Relaxed structures from a DFT study of these cases:
- interstitial F in TiSi (Pnma)
- off-center F on Ti's site in TiSi (Pnma)
- off-center F on Si's site in TiSi (Pnma)

They can include metastable forms and reference structures, such as a clean host or a free molecule. Learned potentials proposed many of the starting structures, and made any amorphous part.

A periodic cell (FSi95Ti96), relaxed in r2SCAN:
192
Lattice="0 -10.8938 9.9812 0 10.8938 9.9812 -13.0156 0 -9.9812" pbc="T T T"
Si -12.721 -2.714 -6.76
Ti -10.876 -0.847 -6.847
Si -12.73 0.908 -6.742
Ti -11.858 -2.703 -4.345
Si -10.021 -0.848 -4.301
Ti -11.903 0.908 -4.323
Si -10.021 2.663 -4.301
Ti -11.858 4.519 -4.345
Si -6.792 -0.91 -3.208
Ti -8.621 -2.72 -3.134
Ti -8.608 0.908 -3.121
Ti -10.907 -4.535 -1.856
Ti -10.909 -0.912 -1.858
Ti -4.398 -0.906 -1.853
Ti -10.909 2.728 -1.858
Ti -10.907 6.351 -1.856
Si -12.731 -6.351 -1.773
Si -12.73 -2.723 -1.769
Si -6.22 -2.724 -1.77
Si -12.732 0.908 -1.768
Si -6.223 0.908 -1.77
Si -12.73 4.539 -1.769
Si -12.731 8.167 -1.773
Si -9.475 -6.351 -0.727
Si -9.478 -2.724 -0.72
Si -9.482 0.908 -0.725
Si -2.966 0.908 -0.72
Si -9.478 4.54 -0.72
Ti -7.653 -4.537 -0.642
Ti -7.655 -0.908 -0.639
Ti -7.655 2.723 -0.639
Ti -11.885 -9.986 0.617
Ti -11.868 -6.359 0.645
Ti -11.871 -2.727 0.644
Ti -5.361 -2.724 0.644
Ti -11.874 0.908 0.645
Ti -5.361 0.908 0.642
Ti -11.871 4.543 0.644
Ti -5.361 4.54 0.644
Ti -11.868 8.175 0.645
Si -10.05 -8.172 0.696
Si -10.046 -4.543 0.723
Si -10.05 -0.908 0.721
Si -3.537 -0.908 0.725
Si -10.05 2.724 0.721
Si -3.537 2.723 0.725
Si -10.046 6.358 0.723
Si -6.796 -4.541 1.774
Si -6.795 -0.909 1.774
Si -0.275 -0.904 1.779
Si -6.795 2.725 1.774
Si -6.796 6.357 1.774
Ti -8.614 -6.367 1.857
Ti -8.618 -2.728 1.855
Ti -2.104 -2.721 1.858
Ti -8.617 0.908 1.851
Ti -2.107 0.908 1.859
Ti -8.618 4.543 1.855
Ti -8.614 8.183 1.857
Ti -10.876 -8.231 3.134
Ti -10.905 -4.557 3.139
Ti -4.401 -4.539 3.137
Ti -10.909 -0.912 3.133
Ti -4.4 -0.908 3.136
Ti -10.909 2.728 3.133
Ti -4.4 2.724 3.136
Ti -10.905 6.373 3.139
Ti -4.401 6.354 3.137
Si -12.721 -6.364 3.221
Si -6.216 -6.353 3.223
Si -12.728 -2.728 3.217
Si -6.226 -2.727 3.219
Si -12.731 0.908 3.216
Si -6.225 0.908 3.217
Si -12.728 4.544 3.217
Si -6.226 4.542 3.219
Si -6.216 8.168 3.223
F -9.565 -9.986 3.385
Si -9.487 -6.39 4.28
Si -2.969 -6.354 4.27
Ti -1.145 -4.534 4.349
Si -9.48 -2.73 4.268
Si -2.969 -2.722 4.271
Ti -7.656 -0.913 4.348
Si -9.477 0.908 4.26
Si -2.97 0.908 4.271
Ti -7.656 2.728 4.348
Si -9.48 4.546 4.268
Si -2.969 4.538 4.271
Si -9.487 8.206 4.28
Ti -7.626 -8.142 4.37
Ti -7.662 -4.556 4.35
Ti -1.147 -0.91 4.356
Ti -1.147 2.725 4.356
Ti -7.662 6.372 4.35
Ti -7.626 9.958 4.37
Ti -5.381 -9.986 5.625
Ti -5.362 -6.356 5.634
Ti -11.87 -2.728 5.63
Ti -5.362 -2.726 5.631
Ti -11.872 0.908 5.625
Ti -5.363 0.908 5.628
Ti -11.87 4.544 5.63
Ti -5.362 4.542 5.631
Ti -5.362 8.172 5.634
Si -3.543 -8.172 5.713
Si -10.049 -4.546 5.71
Si -3.54 -4.54 5.713
Si -10.048 -0.91 5.705
Si -3.542 -0.908 5.715
Si -10.048 2.725 5.705
Si -3.542 2.724 5.715
Si -10.049 6.361 5.71
Si -3.54 6.355 5.713
Si -6.792 -8.168 6.773
Ti -8.621 -6.358 6.847
Ti -2.109 -6.354 6.845
Si -6.794 -4.542 6.764
Si -0.284 -4.533 6.762
Ti -8.616 -2.726 6.84
Ti -2.111 -2.725 6.848
Si -6.792 -0.91 6.759
Si -0.294 -0.908 6.772
Ti -8.609 0.908 6.824
Si -6.792 2.726 6.759
Si -0.294 2.724 6.772
Ti -8.616 4.542 6.84
Ti -2.111 4.54 6.848
Si -0.284 6.349 6.762
Si -6.794 6.358 6.764
Ti -2.109 8.17 6.845
Ti -2.117 0.908 6.854
Ti -4.398 -8.172 8.128
Ti -4.396 -4.54 8.128
Ti -10.91 -0.915 8.115
Ti -4.4 -0.909 8.127
Ti -10.91 2.73 8.115
Ti -4.4 2.725 8.127
Ti -4.396 6.356 8.128
Si -6.22 -6.354 8.211
Si -6.222 -2.727 8.205
Si -12.731 0.908 8.196
Si -6.222 0.908 8.202
Si -6.222 4.542 8.205
Si -9.478 0.908 9.212
Ti -1.141 -8.171 9.343
Si -2.966 -6.356 9.26
Ti -7.653 -4.542 9.34
Ti -1.143 -4.54 9.344
Si -9.475 -2.727 9.254
Si -2.967 -2.725 9.261
Ti -7.652 -0.909 9.329
Ti -1.148 -0.909 9.346
Si -2.972 0.908 9.265
Ti -7.652 2.725 9.329
Ti -1.148 2.725 9.346
Si -2.967 4.541 9.261
Ti -1.143 6.356 9.344
Si -2.966 8.172 9.26
Ti -1.141 9.987 9.343
Ti -5.361 -2.731 10.619
Ti -5.359 0.908 10.614
Ti -5.361 4.546 10.619
Si -3.537 -4.542 10.705
Si -10.05 -0.906 10.678
Si -3.54 -0.91 10.705
Si -3.54 2.726 10.705
Si -3.537 6.357 10.705
Ti -8.552 0.908 11.697
Si -0.275 -8.174 11.76
Ti -2.104 -6.357 11.839
Si -0.282 -4.544 11.758
Ti -2.106 -2.728 11.838
Si -6.778 -0.916 11.751
Si -0.287 -0.91 11.756
Ti -2.11 0.908 11.837
Si -6.778 2.732 11.751
Si -0.287 2.726 11.756
Ti -2.106 4.544 11.838
Si -0.282 6.36 11.758
Ti -4.402 -0.905 13.116
Ti -4.402 2.721 13.116
Si -6.245 0.908 13.199
Ti -1.145 -4.544 14.33
Si -2.969 -2.724 14.251
Ti -1.147 -0.909 14.331
Si -2.972 0.908 14.251
Ti -1.147 2.725 14.331
Si -3.543 -0.906 15.695
Si -0.287 -0.911 16.742
Si -0.287 2.727 16.742
Ti -2.109 0.908 16.828
